Relaxed point defects in AsBrTe10Mg12 (P-42m)

Each is one defect in a periodic cell, named by the atoms that it adds and removes. Nearby atoms may have rearranged, and its site needn't be the most stable one. Unless it was free, the lattice is the bulk crystal's, which may come from another functional.

One interstitial As atom (As5Br4Mg48Te40, charge +2, atomic moments summing to 0.5 μB), loosely relaxed in r2SCAN+rVV10:
97
Lattice="12.7685 0 0 0 12.7685 0 0 0 19.1631" pbc="T T T"
As 6.384 0 0.053
Br 9.554 3.226 0.057
Br 3.21 9.544 0.057
As 12.765 0.002 0.164
Mg 1.596 1.886 1.272
Mg 11.166 10.887 1.273
Mg 7.861 1.484 1.433
Mg 11.244 5.065 1.442
Mg 1.523 7.706 1.441
Mg 4.903 11.287 1.431
Mg 5.013 4.94 1.498
Mg 7.752 7.831 1.498
As -0.001 0.001 2.651
Te 3.015 0.036 2.951
Te 0.026 3.391 3.034
Te 12.739 9.38 3.031
Te 9.748 12.735 2.953
Te 6.372 3.121 3.093
Te 3.28 6.387 3.1
Te 9.485 6.384 3.1
Te 6.39 9.651 3.092
Mg 4.708 1.598 4.723
Mg 11.243 1.724 4.723
Mg 7.926 4.758 4.742
Mg 4.844 8.009 4.742
Mg 1.528 11.039 4.72
Mg 8.054 11.174 4.722
Mg 1.66 4.88 4.77
Mg 11.106 7.891 4.771
Te 6.381 0.001 6.257
Te 9.571 3.19 6.334
Te 3.198 9.576 6.334
Te 0.004 12.765 6.293
Te 3.175 3.195 6.352
Te -0.001 6.385 6.381
Te 6.384 6.383 6.372
Te 9.588 9.576 6.351
Mg 1.595 1.587 7.979
Mg 7.952 1.585 7.953
Mg 4.785 4.786 7.995
Mg 11.164 4.781 7.997
Mg 1.604 7.988 7.998
Mg 7.982 7.983 7.995
Mg 4.815 11.184 7.954
Mg 11.171 11.181 7.978
Te 3.208 0 9.576
Te 9.559 0.001 9.575
Te 0.002 3.184 9.591
Te 6.383 3.18 9.594
Te 3.185 6.38 9.607
Te 9.582 6.389 9.607
Te 6.385 9.588 9.594
Te 12.765 9.585 9.591
Mg 4.793 1.586 11.233
Mg 11.171 1.581 11.198
Mg 1.586 4.786 11.238
Mg 7.985 4.778 11.217
Mg 4.782 7.99 11.217
Mg 11.181 7.982 11.238
Mg 1.596 11.187 11.198
Mg 7.975 11.182 11.233
Te 0 0 12.841
Te 9.588 3.168 12.834
Te 6.384 6.384 12.825
Te 3.178 9.6 12.834
Te 3.166 3.158 12.862
Te 12.767 6.383 12.889
Te 9.602 9.61 12.862
Te 6.382 12.766 12.888
Mg 4.784 4.777 14.424
Mg 7.984 7.991 14.424
Mg 1.583 1.562 14.491
Mg 8.024 1.582 14.475
Mg 11.186 4.726 14.467
Mg 1.581 8.04 14.467
Mg 4.742 11.183 14.477
Mg 11.186 11.205 14.491
Te 3.194 6.408 16.038
Te 9.574 6.359 16.038
Te 6.403 3.192 16.061
Te 6.365 9.574 16.061
Te 9.606 0.007 16.192
Te 12.748 3.115 16.179
Te 0.021 9.652 16.18
Te 3.161 12.761 16.194
Mg 1.428 4.997 17.6
Mg 7.797 4.981 17.636
Mg 4.97 7.787 17.636
Mg 11.34 7.77 17.599
Mg 5.02 1.431 17.66
Mg 7.747 11.337 17.66
Mg 11.177 1.563 17.846
Mg 1.586 11.21 17.847
Br 3.271 3.297 19.057
As 0 6.384 19.123
Br 9.495 9.472 19.057
As 6.384 6.384 19.154

One interstitial As atom (As5Br4Mg48Te40, charge -2, atomic moments summing to 0.5 μB), loosely relaxed in r2SCAN+rVV10:
97
Lattice="12.7685 0 0 0 12.7685 0 0 0 19.1631" pbc="T T T"
As 6.427 12.722 0.006
Br 9.589 3.182 0.062
As 12.752 6.398 0.083
Br 3.199 9.561 0.062
Br 9.589 9.561 0.052
As 2.857 3.524 1.185
Mg 1.321 1.444 1.519
Mg 7.83 1.456 1.471
Mg 4.937 5.06 1.518
Mg 7.822 7.844 1.533
Mg 4.924 11.319 1.471
Mg 11.305 11.328 1.533
Mg 11.326 4.962 1.572
Mg 1.418 7.823 1.572
Te 6.536 3.289 3.069
Te 6.394 9.62 3.129
Te 3.092 12.614 3.069
Te 9.529 12.756 3.13
Te 9.557 6.41 3.169
Te 12.74 9.594 3.169
Te 12.573 3.169 3.274
Te 3.211 6.575 3.273
Mg 3.944 2.437 3.44
Mg 1.503 4.877 4.713
Mg 8.006 4.796 4.821
Mg 11.123 8.027 4.777
Mg 1.586 11.143 4.821
Mg 7.858 11.29 4.829
Mg 11.018 1.572 4.852
Mg 4.809 8.131 4.852
Te 3.2 3.18 6.121
Te 6.218 0.162 6.266
Te 6.387 6.416 6.396
Te 12.712 6.437 6.422
Te 9.519 9.631 6.382
Te 12.734 12.764 6.396
Te 9.517 3.194 6.514
Te 3.187 9.633 6.513
Mg 1.677 1.618 7.859
Mg 4.762 4.704 7.858
Mg 7.858 1.495 7.987
Mg 7.994 7.989 8.018
Mg 11.16 11.156 8.017
Mg 4.887 11.292 7.988
Mg 11.185 4.78 8.052
Mg 1.6 7.964 8.052
Te 9.587 0.005 9.631
Te 3.192 0.052 9.617
Te 0.106 3.175 9.576
Te 6.33 3.19 9.617
Te 3.204 6.272 9.576
Te 6.377 9.561 9.632
Te 9.561 6.38 9.659
Te 0 9.59 9.658
Mg 11.304 1.552 11.198
Mg 4.828 7.844 11.197
Mg 8.018 11.133 11.225
Mg 4.752 1.631 11.293
Mg 1.651 4.729 11.307
Mg 7.92 4.775 11.259
Mg 11.198 7.952 11.265
Mg 1.606 11.231 11.259
Te 9.684 3.197 12.727
Te 3.185 9.467 12.726
Te 6.408 12.742 12.814
Te 0.027 6.354 12.874
Te 9.6 9.549 12.875
Te 0.1 0.069 12.956
Te 3.207 3.175 13.008
Te 6.314 6.283 12.956
Mg 8.179 1.518 14.319
Mg 4.864 10.97 14.319
Mg 11.167 4.762 14.498
Mg 7.992 7.907 14.468
Mg 1.62 7.984 14.498
Mg 11.242 11.158 14.466
Mg 1.696 1.643 14.82
Mg 4.738 4.687 14.819
Te 6.755 3.123 15.992
Te 3.259 12.394 15.993
Te 9.6 6.382 16.12
Te 6.458 9.548 16.082
Te 12.767 9.55 16.119
Te 9.602 12.693 16.081
Te 12.675 3.274 16.227
Te 3.106 6.475 16.228
Br 3.388 2.993 17.199
Mg 5.182 1.199 17.362
Mg 11.286 1.434 17.704
Mg 11.339 7.81 17.74
Mg 4.948 7.864 17.704
Mg 7.891 4.915 17.774
Mg 1.465 11.258 17.774
Mg 7.898 11.252 17.75
Mg 1.638 4.742 18.18
As 6.425 6.438 19.157
As 12.711 12.724 19.157

One interstitial Mg atom (As4Br4Mg49Te40, charge +1, atomic moments summing to 0.3 μB), relaxed in r2SCAN+rVV10:
97
Lattice="12.7685 0 0 0 12.7685 0 0 0 19.1631" pbc="T T T"
As 12.673 6.48 0.025
Br 9.597 9.556 0.049
Br 2.833 3.548 0.141
As 6.509 12.644 0.079
Mg 4.858 1.527 1.258
Mg 8.077 1.444 1.418
Mg 1.358 1.516 1.419
Mg 4.867 5.025 1.419
Mg 4.941 11.075 1.418
Mg 11.336 4.951 1.489
Mg 1.433 7.817 1.489
Mg 7.854 7.804 1.483
Mg 11.348 11.298 1.483
Te 6.389 3.156 3.021
Te 3.228 12.764 3.02
Te 12.742 3.194 3.116
Te 3.189 6.41 3.117
Te 9.572 6.354 3.107
Te 6.417 9.529 3.124
Te 0.029 9.581 3.107
Te 9.623 12.736 3.125
Mg 1.592 4.791 4.718
Mg 11.191 7.962 4.717
Mg 8.001 11.151 4.736
Mg 4.818 1.566 4.8
Mg 11.183 1.592 4.751
Mg 8.02 4.798 4.779
Mg 4.792 7.969 4.75
Mg 1.585 11.133 4.778
Te 3.2 3.184 6.321
Te 9.597 9.556 6.337
Te 0.026 0.003 6.354
Te 9.574 3.17 6.367
Te 0.008 6.376 6.352
Te 6.381 6.359 6.354
Te 3.214 9.579 6.367
Te 6.411 12.741 6.364
Mg 1.619 1.598 7.982
Mg 7.984 1.584 8.007
Mg 4.786 4.765 7.982
Mg 11.18 4.786 7.981
Mg 1.598 7.972 7.98
Mg 7.993 7.97 7.965
Mg 4.8 11.169 8.007
Mg 11.183 11.159 7.965
Te 3.2 0.002 9.599
Te 0.014 3.19 9.583
Te 6.384 3.185 9.599
Te 3.194 6.37 9.583
Te 9.58 6.381 9.588
Te 0.003 9.573 9.589
Te 6.4 9.56 9.59
Te 9.593 12.752 9.591
Mg 4.795 1.59 11.231
Mg 11.198 1.583 11.198
Mg 1.592 4.792 11.222
Mg 7.975 4.798 11.215
Mg 4.801 7.956 11.198
Mg 11.173 7.98 11.213
Mg 1.587 11.178 11.214
Mg 7.995 11.158 11.216
Te 3.193 3.193 12.84
Te 9.595 3.192 12.796
Te 12.765 6.388 12.839
Te 3.192 9.558 12.797
Te 9.582 9.571 12.849
Te 6.398 12.755 12.835
Te 0.006 0.006 12.851
Te 6.379 6.38 12.85
Mg 8.016 1.6 14.411
Mg 11.153 4.791 14.445
Mg 1.593 8 14.445
Mg 4.784 11.138 14.413
Mg 1.598 1.618 14.47
Mg 4.767 4.788 14.469
Mg 7.972 7.986 14.465
Mg 11.168 11.181 14.464
Te 6.429 3.187 16.049
Te 9.557 0.001 16.104
Te 12.751 3.213 16.084
Te 3.17 6.4 16.085
Te 9.56 6.384 16.089
Te 0.001 9.592 16.088
Te 6.383 9.597 16.105
Te 3.198 12.726 16.051
Mg 5.155 1.232 17.487
Mg 11.352 1.427 17.664
Mg 7.825 4.932 17.688
Mg 1.314 5.069 17.674
Mg 4.957 7.8 17.663
Mg 11.273 7.88 17.672
Mg 7.961 11.192 17.719
Mg 1.452 11.327 17.688
Br 9.593 3.175 19.157
As 6.406 6.392 19.161
Br 3.209 9.559 19.157
As 12.76 12.746 19.161

Br in place of one Mg atom (As4Br5Mg47Te40, charge +1, atomic moments summing to 1.2 μB), relaxed in r2SCAN+rVV10:
96
Lattice="12.7685 0 0 0 12.7685 0 0 0 19.1631" pbc="T T T"
Br 0.893 0.902 1.418
Mg 4.933 4.933 1.362
Mg 11.273 5.006 1.366
Mg 5.001 11.279 1.365
Mg 7.8 1.439 1.48
Mg 1.436 7.801 1.482
Mg 7.835 7.839 1.462
Mg 11.099 11.101 1.486
Te 6.386 3.231 3.04
Te 3.233 6.389 3.039
Te 9.582 6.397 3.081
Te 6.396 9.588 3.081
Te 12.761 9.569 3.062
Te 9.568 12.765 3.062
Te 12.499 3.407 3.307
Te 3.402 12.505 3.304
Mg 4.849 1.678 4.731
Mg 7.971 4.793 4.699
Mg 1.681 4.851 4.729
Mg 4.794 7.977 4.698
Mg 11.173 7.983 4.72
Mg 7.983 11.177 4.721
Mg 11.087 1.524 4.803
Mg 1.523 11.09 4.801
Te 3.2 3.2 6.34
Te 6.39 6.391 6.326
Te 12.763 6.377 6.332
Te 9.578 9.579 6.335
Te 6.376 12.763 6.336
Te 0 0.001 6.372
Te 9.531 3.202 6.361
Te 3.201 9.534 6.36
Mg 1.608 1.609 7.98
Mg 7.951 1.593 7.99
Mg 4.803 4.806 7.966
Mg 11.166 4.783 7.968
Mg 1.59 7.954 7.988
Mg 7.978 7.98 7.963
Mg 4.781 11.165 7.971
Mg 11.16 11.162 7.983
Te 3.203 0.007 9.584
Te 9.573 0.005 9.585
Te 0.006 3.204 9.584
Te 6.38 3.205 9.597
Te 3.202 6.383 9.597
Te 9.581 6.39 9.581
Te 0.004 9.575 9.585
Te 6.389 9.581 9.583
Mg 4.788 1.608 11.222
Mg 11.179 1.605 11.197
Mg 1.605 4.791 11.223
Mg 7.996 4.793 11.214
Mg 4.79 7.997 11.215
Mg 11.177 7.981 11.209
Mg 1.602 11.181 11.198
Mg 7.98 11.178 11.21
Te 0.016 0.019 12.822
Te 6.404 0.021 12.833
Te 9.614 3.208 12.836
Te 0.018 6.407 12.835
Te 6.402 6.404 12.821
Te 3.207 9.617 12.837
Te 9.598 9.599 12.827
Te 3.199 3.202 12.853
Mg 8.016 1.609 14.442
Mg 1.608 8.018 14.443
Mg 8 8.002 14.433
Mg 11.195 11.195 14.433
Mg 1.599 1.599 14.464
Mg 4.811 4.812 14.453
Mg 11.215 4.796 14.463
Mg 4.795 11.218 14.463
Te 9.605 -0.001 16.092
Te 3.222 0.06 16.124
Te 0.06 3.224 16.123
Te 6.433 3.211 16.054
Te 3.211 6.434 16.055
Te 9.603 6.404 16.055
Te -0.001 9.606 16.093
Te 6.403 9.605 16.055
Mg 11.222 1.611 17.642
Mg 7.828 4.992 17.642
Mg 4.994 7.828 17.642
Mg 1.61 11.224 17.645
Mg 4.925 1.588 17.731
Mg 1.588 4.927 17.731
Mg 11.355 7.806 17.663
Mg 7.807 11.354 17.666
As 12.431 12.433 18.886
As 6.377 0.051 19.117
Br 3.358 3.357 19.056
As 0.05 6.377 19.119
As 6.418 6.417 19.149
Br 9.51 9.512 19.128
Br 9.607 3.203 19.157
Br 3.204 9.609 19.157

Br in place of one Mg atom (As4Br5Mg47Te40, charge +3), relaxed in r2SCAN+rVV10:
96
Lattice="12.7685 0 0 0 12.7685 0 0 0 19.1631" pbc="T T T"
Br 9.358 3.15 0.003
As 6.333 6.362 0.005
Br 3.286 3.293 0.246
Mg 7.641 1.454 1.297
Mg 1.487 7.721 1.269
Mg 11.31 11.312 1.284
Mg 11.101 4.71 1.53
Mg 7.777 7.803 1.465
Mg 4.659 11.101 1.462
Mg 1.369 1.353 1.602
Mg 5.041 5.054 1.693
Te 12.691 9.421 2.795
Te 9.41 12.7 2.788
Te 9.527 6.358 3.046
Te 6.324 9.566 3.02
Te 6.348 3.083 3.07
Te 12.706 3.154 3.1
Te 3.064 6.367 3.054
Te 3.174 12.707 3.106
Mg 11.007 1.504 4.591
Mg 1.506 11.017 4.587
Mg 7.978 4.717 4.714
Mg 4.715 7.989 4.694
Mg 11.152 7.956 4.663
Mg 7.947 11.153 4.651
Mg 4.76 1.531 4.792
Mg 1.535 4.748 4.773
Te 6.354 6.366 6.246
Te 12.693 12.695 6.155
Te 9.585 3.14 6.312
Te 3.188 3.187 6.342
Te 12.75 6.425 6.324
Te 3.144 9.587 6.304
Te 9.584 9.594 6.266
Te 6.455 12.759 6.342
Mg 1.527 1.518 7.846
Mg 11.183 4.775 7.929
Mg 7.971 7.968 7.888
Mg 4.789 11.182 7.918
Mg 11.185 11.179 7.93
Mg 8.033 1.579 8.021
Mg 4.817 4.797 7.974
Mg 1.593 7.99 7.978
Te 3.222 0.063 9.519
Te 0.085 3.217 9.521
Te 9.598 6.4 9.535
Te 6.415 9.606 9.533
Te 6.427 3.196 9.596
Te 3.219 6.419 9.58
Te 0.038 9.652 9.618
Te 9.731 0.05 9.675
Mg 1.827 11.136 11.147
Mg 4.697 1.742 11.233
Mg 11.267 1.798 11.237
Mg 1.749 4.716 11.221
Mg 8.066 4.777 11.191
Mg 4.821 8.031 11.175
Mg 11.211 7.974 11.16
Mg 7.989 11.229 11.153
Te 6.333 6.304 12.737
Te 6.435 0.118 12.774
Te 0.102 6.42 12.775
Te 9.565 9.572 12.762
Te 12.647 12.497 12.823
Te 3.323 9.679 12.945
Te 3.006 3.023 12.961
Te 9.735 3.299 12.967
Mg 7.92 7.939 14.236
Mg 4.687 4.683 14.283
Mg 8.055 1.625 14.413
Mg 1.639 8.015 14.402
Mg 11.26 5.045 14.515
Mg 5.036 11.254 14.471
Mg 11.026 10.995 14.605
Br 1.007 0.586 15.016
Te 6.493 3.329 15.994
Te 3.331 6.473 16.008
Te 9.5 6.545 16.006
Te 6.531 9.524 16.006
Te 9.663 0.128 16.145
Te 0.083 9.556 16.139
Te 4.081 12.625 16.897
Te 12.589 4.082 16.971
Mg 7.935 11.267 17.549
Mg 1.474 11.53 17.506
Mg 7.828 5.087 17.622
Mg 5.043 7.881 17.646
Mg 11.196 7.934 17.611
Mg 11.325 1.624 17.84
Mg 5.119 2.138 17.957
Mg 2.113 5.132 17.981
As 12.474 6.031 18.907
As 6.001 12.496 18.861
As 0.046 0.059 19.095
Br 3.127 9.407 19.095
Br 9.549 9.585 19.08

Br in place of one Mg atom (As4Br5Mg47Te40, charge -1), relaxed in r2SCAN+rVV10:
96
Lattice="12.7685 0 0 0 12.7685 0 0 0 19.1631" pbc="T T T"
As 6.371 0.03 0.024
Br 9.459 3.271 0.008
As 0.032 6.418 0.036
As 6.344 6.414 0.02
Br 1.242 0.08 0.7
Mg 11.11 11.25 1.418
Mg 7.814 1.477 1.49
Mg 4.888 4.939 1.455
Mg 7.822 7.813 1.477
Mg 1.489 7.9 1.457
Mg 11.542 5.006 1.696
Mg 4.998 11.466 1.666
Te 0.152 3.038 2.931
Te 0.021 9.697 3.021
Te 9.586 0.06 3.104
Te 6.418 3.265 3.098
Te 3.182 6.42 3.101
Te 9.621 6.44 3.099
Te 6.435 9.576 3.118
Te 3.315 0.114 3.236
Mg 11.273 1.708 4.64
Mg 1.551 4.696 4.602
Mg 8.032 4.829 4.713
Mg 4.788 8 4.716
Mg 11.241 8.063 4.677
Mg 8.016 11.205 4.73
Mg 1.682 11.27 4.683
Mg 4.882 1.659 4.789
Te 0.002 0.031 6.325
Te 9.615 3.211 6.334
Te 0.038 6.392 6.281
Te 6.408 6.409 6.344
Te 9.625 9.603 6.348
Te 6.459 0.024 6.406
Te 3.21 3.254 6.356
Te 3.192 9.592 6.351
Mg 1.616 1.613 7.921
Mg 11.207 4.828 7.93
Mg 1.608 7.971 7.944
Mg 8.012 8.002 7.949
Mg 8.047 1.627 7.997
Mg 4.81 4.819 7.968
Mg 4.806 11.188 7.953
Mg 11.208 11.217 7.963
Te 3.191 0.008 9.579
Te 9.611 0.01 9.634
Te 0.006 3.195 9.571
Te 6.398 3.205 9.602
Te 3.204 6.396 9.603
Te 9.586 6.386 9.583
Te 0.012 9.581 9.582
Te 6.404 9.585 9.588
Mg 4.775 1.608 11.205
Mg 11.207 1.614 11.237
Mg 1.614 4.764 11.195
Mg 8.003 4.79 11.227
Mg 4.813 7.991 11.216
Mg 11.172 7.998 11.203
Mg 1.607 11.178 11.21
Mg 7.99 11.175 11.231
Te 6.394 6.38 12.848
Te 12.763 6.361 12.788
Te 3.204 9.582 12.835
Te 6.345 12.755 12.829
Te 0.019 -0.001 12.862
Te 3.18 3.178 12.862
Te 9.589 3.188 12.869
Te 9.592 9.581 12.858
Mg 7.934 1.585 14.442
Mg 1.638 7.899 14.408
Mg 1.573 1.599 14.526
Mg 4.803 4.767 14.487
Mg 11.18 4.822 14.479
Mg 7.971 7.997 14.484
Mg 11.224 11.145 14.509
Mg 4.74 11.201 14.506
Te 0.057 9.46 16.033
Te 6.383 3.16 16.108
Te 0.019 3.267 16.137
Te 3.204 6.363 16.092
Te 9.554 6.383 16.105
Te 6.344 9.582 16.094
Te 9.512 12.726 16.054
Te 3.161 0.021 16.161
Mg 11.001 1.789 17.614
Mg 7.768 4.966 17.715
Mg 11.34 7.802 17.706
Mg 4.886 7.859 17.733
Mg 1.426 11.261 17.709
Mg 7.771 11.32 17.727
Mg 4.858 1.528 17.823
Mg 1.543 4.927 17.831
As 11.981 12.4 18.468
Br 3.323 3.345 19.113
Br 9.449 9.474 19.14
Br 3.177 9.558 19.143

Br in place of one Mg atom (As4Br5Mg47Te40, charge -3), relaxed in r2SCAN+rVV10:
96
Lattice="12.7685 0 0 0 12.7685 0 0 0 19.1631" pbc="T T T"
Br 9.494 3.269 0.005
As 6.408 6.316 0.028
As 0.025 6.39 0.037
Br 3.387 9.293 0.144
Br 2.415 12.764 0.137
Br 9.533 9.203 0.224
Mg 4.895 4.898 1.434
Mg 1.565 7.832 1.427
Mg 4.805 11.5 1.439
Mg 7.751 1.411 1.472
Mg 7.81 7.731 1.541
Mg 11.479 4.889 1.588
Mg 11.299 11.377 1.687
Te 0.12 2.949 2.902
Te 6.393 3.211 3.129
Te 3.185 6.325 3.136
Te 9.643 6.339 3.148
Te 0.135 9.62 3.11
Te 6.356 9.596 3.054
Te 9.502 0.064 3.216
Te 3.377 0.031 3.438
Mg 1.519 4.615 4.574
Mg 11.227 1.697 4.66
Mg 8.01 4.774 4.723
Mg 4.785 7.997 4.662
Mg 11.247 8.009 4.672
Mg 7.918 11.153 4.719
Mg 1.716 11.219 4.791
Mg 4.908 1.623 4.891
Te 12.735 0.014 6.346
Te 0.041 6.345 6.294
Te 6.4 6.408 6.327
Te 9.619 9.592 6.314
Te 3.188 3.249 6.39
Te 9.595 3.2 6.388
Te 3.22 9.52 6.414
Te 6.485 12.76 6.502
Mg 1.562 1.621 7.919
Mg 7.99 8.028 7.913
Mg 4.786 4.846 7.956
Mg 11.182 4.836 7.953
Mg 1.579 7.948 7.963
Mg 4.784 11.172 7.99
Mg 11.181 11.191 7.971
Mg 8.042 1.627 8.056
Te 3.138 0.019 9.552
Te 12.753 3.211 9.59
Te 6.387 3.259 9.606
Te 3.197 6.407 9.613
Te 9.596 6.467 9.557
Te 0.007 9.577 9.602
Te 6.398 9.568 9.6
Te 9.607 12.76 9.65
Mg 4.703 1.65 11.149
Mg 1.563 4.83 11.201
Mg 7.966 4.929 11.187
Mg 4.806 7.979 11.244
Mg 1.615 11.188 11.241
Mg 7.975 11.177 11.25
Mg 11.149 1.642 11.254
Mg 11.162 8.022 11.261
Te 6.259 0.007 12.707
Te 12.745 0.012 12.807
Te 3.193 3.293 12.806
Te 9.565 3.349 12.771
Te 12.76 6.399 12.85
Te 3.237 9.588 12.834
Te 6.385 6.421 12.908
Te 9.549 9.579 12.875
Mg 7.695 1.841 14.215
Mg 1.575 1.671 14.372
Mg 11.189 4.804 14.538
Mg 1.616 8.012 14.464
Mg 4.908 11.105 14.533
Mg 11.116 11.236 14.526
Mg 4.766 4.825 14.564
Mg 7.953 8.035 14.599
Te 9.4 0.318 15.606
Te 3.08 12.704 15.809
Te 12.719 9.524 16.038
Te 0.067 3.224 16.147
Te 9.559 6.351 16.142
Te 3.241 6.516 16.117
Te 6.196 3.1 16.153
Te 6.604 9.748 16.264
Mg 10.975 1.638 17.54
Mg 0.909 11.748 17.544
Mg 7.761 4.847 17.687
Mg 1.575 4.984 17.787
Mg 5.084 7.921 17.768
Mg 11.281 7.858 17.811
Mg 4.605 1.157 17.871
Mg 8.675 11.677 17.95
As 11.325 12.161 18.527
Br 3.34 3.442 19.042
As 6.514 12.672 19.064

Br in place of one Mg atom (As4Br5Mg47Te40, charge +4, atomic moments summing to 0.6 μB), loosely relaxed in r2SCAN+rVV10:
96
Lattice="12.7685 0 0 0 12.7685 0 0 0 19.1631" pbc="T T T"
Br 9.373 3.158 0.034
As 6.314 6.334 0.013
Br 3.274 3.27 0.293
Mg 7.667 1.439 1.323
Mg 1.489 7.744 1.288
Mg 11.304 11.297 1.274
Mg 11.119 4.725 1.542
Mg 7.764 7.786 1.461
Mg 4.644 11.091 1.481
Mg 1.345 1.342 1.618
Mg 5.042 5.045 1.726
Te 12.671 9.415 2.802
Te 9.412 12.669 2.8
Te 9.516 6.35 3.041
Te 6.319 9.551 3.013
Te 6.338 3.053 3.076
Te 12.692 3.147 3.111
Te 3.049 6.359 3.055
Te 3.148 12.69 3.11
Mg 11 1.483 4.588
Mg 1.484 11.002 4.587
Mg 7.971 4.701 4.695
Mg 11.13 7.943 4.658
Mg 4.709 7.975 4.677
Mg 7.93 11.129 4.651
Mg 4.738 1.505 4.783
Mg 1.52 4.74 4.768
Te 6.345 6.348 6.23
Te 12.678 12.677 6.164
Te 9.568 3.123 6.301
Te 3.173 3.171 6.335
Te 12.724 6.403 6.321
Te 3.129 9.562 6.29
Te 9.56 9.569 6.266
Te 6.422 12.729 6.338
Mg 1.514 1.508 7.823
Mg 4.801 4.781 7.937
Mg 11.148 4.764 7.913
Mg 7.952 7.942 7.878
Mg 1.561 7.981 7.945
Mg 4.771 11.139 7.903
Mg 11.164 11.149 7.914
Mg 8.023 1.539 7.976
Te 3.184 0.022 9.509
Te 0.038 3.18 9.514
Te 9.578 6.383 9.54
Te 6.397 9.578 9.532
Te 9.687 0.01 9.649
Te 6.453 3.212 9.562
Te 3.228 6.432 9.556
Te 0.014 9.617 9.606
Mg 4.855 1.552 11.09
Mg 1.569 4.847 11.097
Mg 1.781 11.094 11.134
Mg 7.981 11.18 11.146
Mg 11.178 1.769 11.198
Mg 8.079 4.761 11.209
Mg 4.795 8.045 11.191
Mg 11.184 7.963 11.158
Te 3.392 3.374 12.654
Te 6.339 6.315 12.736
Te 12.609 12.514 12.75
Te 6.452 0.064 12.808
Te 0.065 6.428 12.819
Te 9.574 9.574 12.776
Te 3.309 9.689 12.947
Te 9.731 3.292 12.979
Mg 7.938 7.948 14.272
Mg 8.071 1.609 14.423
Mg 1.63 8.044 14.413
Mg 4.851 4.835 14.545
Mg 5.027 11.22 14.513
Mg 11.243 5.022 14.563
Mg 11.024 11.028 14.606
Br 1.193 0.824 14.686
Te 9.52 6.561 16.036
Te 6.526 9.507 16.038
Te 6.553 3.287 16.076
Te 3.281 6.511 16.08
Te 0.121 9.644 16.128
Te 9.674 0.138 16.162
Te 4.108 12.649 16.901
Te 12.605 4.09 16.989
Mg 1.506 11.603 17.532
Mg 11.241 7.983 17.599
Mg 7.946 11.264 17.564
Mg 7.883 5.091 17.683
Mg 5.031 7.905 17.709
Mg 11.311 1.66 17.867
Mg 5.146 2.139 18.062
Mg 2.114 5.142 18.083
As 12.475 6.052 18.907
As 6 12.479 18.881
As 0.021 0.071 19.097
Br 3.135 9.408 19.12
Br 9.557 9.58 19.075

Br in place of one Mg atom (As4Br5Mg47Te40, charge +2, atomic moments summing to 0.6 μB), relaxed in r2SCAN+rVV10:
96
Lattice="12.7685 0 0 0 12.7685 0 0 0 19.1631" pbc="T T T"
Br 9.347 3.167 0.056
Br 3.336 3.292 0.217
Mg 1.56 7.727 1.26
Mg 11.275 11.264 1.325
Mg 7.667 1.386 1.421
Mg 7.797 7.796 1.441
Mg 4.775 11.101 1.429
Mg 11.131 4.718 1.521
Mg 1.349 1.319 1.577
Mg 5.044 5.037 1.652
Te 12.718 9.387 2.793
Te 9.46 12.67 2.902
Te 9.536 6.349 3.039
Te 6.352 9.52 3.041
Te 3.186 12.675 3.04
Te 6.342 3.1 3.095
Te 12.716 3.136 3.095
Te 3.08 6.326 3.061
Mg 11.041 1.501 4.637
Mg 1.522 11.013 4.564
Mg 7.972 4.733 4.714
Mg 11.156 7.946 4.652
Mg 4.725 7.954 4.688
Mg 7.938 11.119 4.684
Mg 4.721 1.519 4.75
Mg 1.532 4.722 4.764
Te 12.715 12.67 6.176
Te 9.559 3.139 6.309
Te 3.178 3.168 6.34
Te 6.347 6.351 6.277
Te 12.73 6.39 6.304
Te 9.575 9.55 6.276
Te 3.14 9.559 6.278
Te 6.388 12.731 6.312
Mg 1.527 1.512 7.869
Mg 11.143 4.783 7.926
Mg 1.579 7.958 7.94
Mg 7.949 7.965 7.919
Mg 4.76 11.151 7.924
Mg 11.155 11.161 7.931
Mg 7.942 1.583 7.967
Mg 4.784 4.787 7.986
Te 3.208 0.033 9.52
Te 0.041 3.224 9.489
Te 9.596 0.023 9.582
Te 6.385 3.189 9.602
Te 3.195 6.421 9.578
Te 9.573 6.398 9.554
Te 0.018 9.597 9.555
Te 6.385 9.591 9.56
Mg 11.169 1.748 11.123
Mg 1.707 11.149 11.136
Mg 1.678 4.738 11.199
Mg 8.009 4.794 11.192
Mg 4.766 8.046 11.21
Mg 11.185 8.002 11.166
Mg 7.935 11.236 11.19
Mg 4.663 1.713 11.25
Te 12.619 12.635 12.611
Te 6.359 0.097 12.837
Te 6.325 6.347 12.762
Te 0.075 6.445 12.787
Te 9.599 9.647 12.776
Te 2.966 3.069 12.927
Te 9.699 3.302 12.898
Te 3.281 9.714 12.93
Mg 7.92 8.021 14.242
Mg 4.668 4.696 14.292
Mg 8.055 1.629 14.382
Mg 1.625 8.059 14.41
Mg 11.227 5.019 14.481
Mg 11.201 11.145 14.493
Mg 4.828 11.368 14.6
Br 1.807 0.332 15.224
Te 6.491 3.321 15.973
Te 3.33 6.499 16.004
Te 9.495 6.554 15.977
Te 6.488 9.59 15.99
Te 9.724 0.172 16.081
Te 0.073 9.594 16.15
Te 12.568 4.076 16.965
Te 4.131 12.609 17.159
Mg 1.295 11.799 17.34
Mg 7.996 11.305 17.497
Mg 7.843 5.076 17.591
Mg 5.067 7.894 17.649
Mg 11.209 7.933 17.581
Mg 11.239 1.675 17.899
Mg 2.123 5.094 17.938
Mg 5.276 2.1 18.029
As 12.5 6.036 18.89
As 6.247 12.527 18.992
As 12.688 0.071 19.139
As 6.361 6.345 19.147
Br 9.557 9.563 19.077
Br 3.249 9.323 19.159
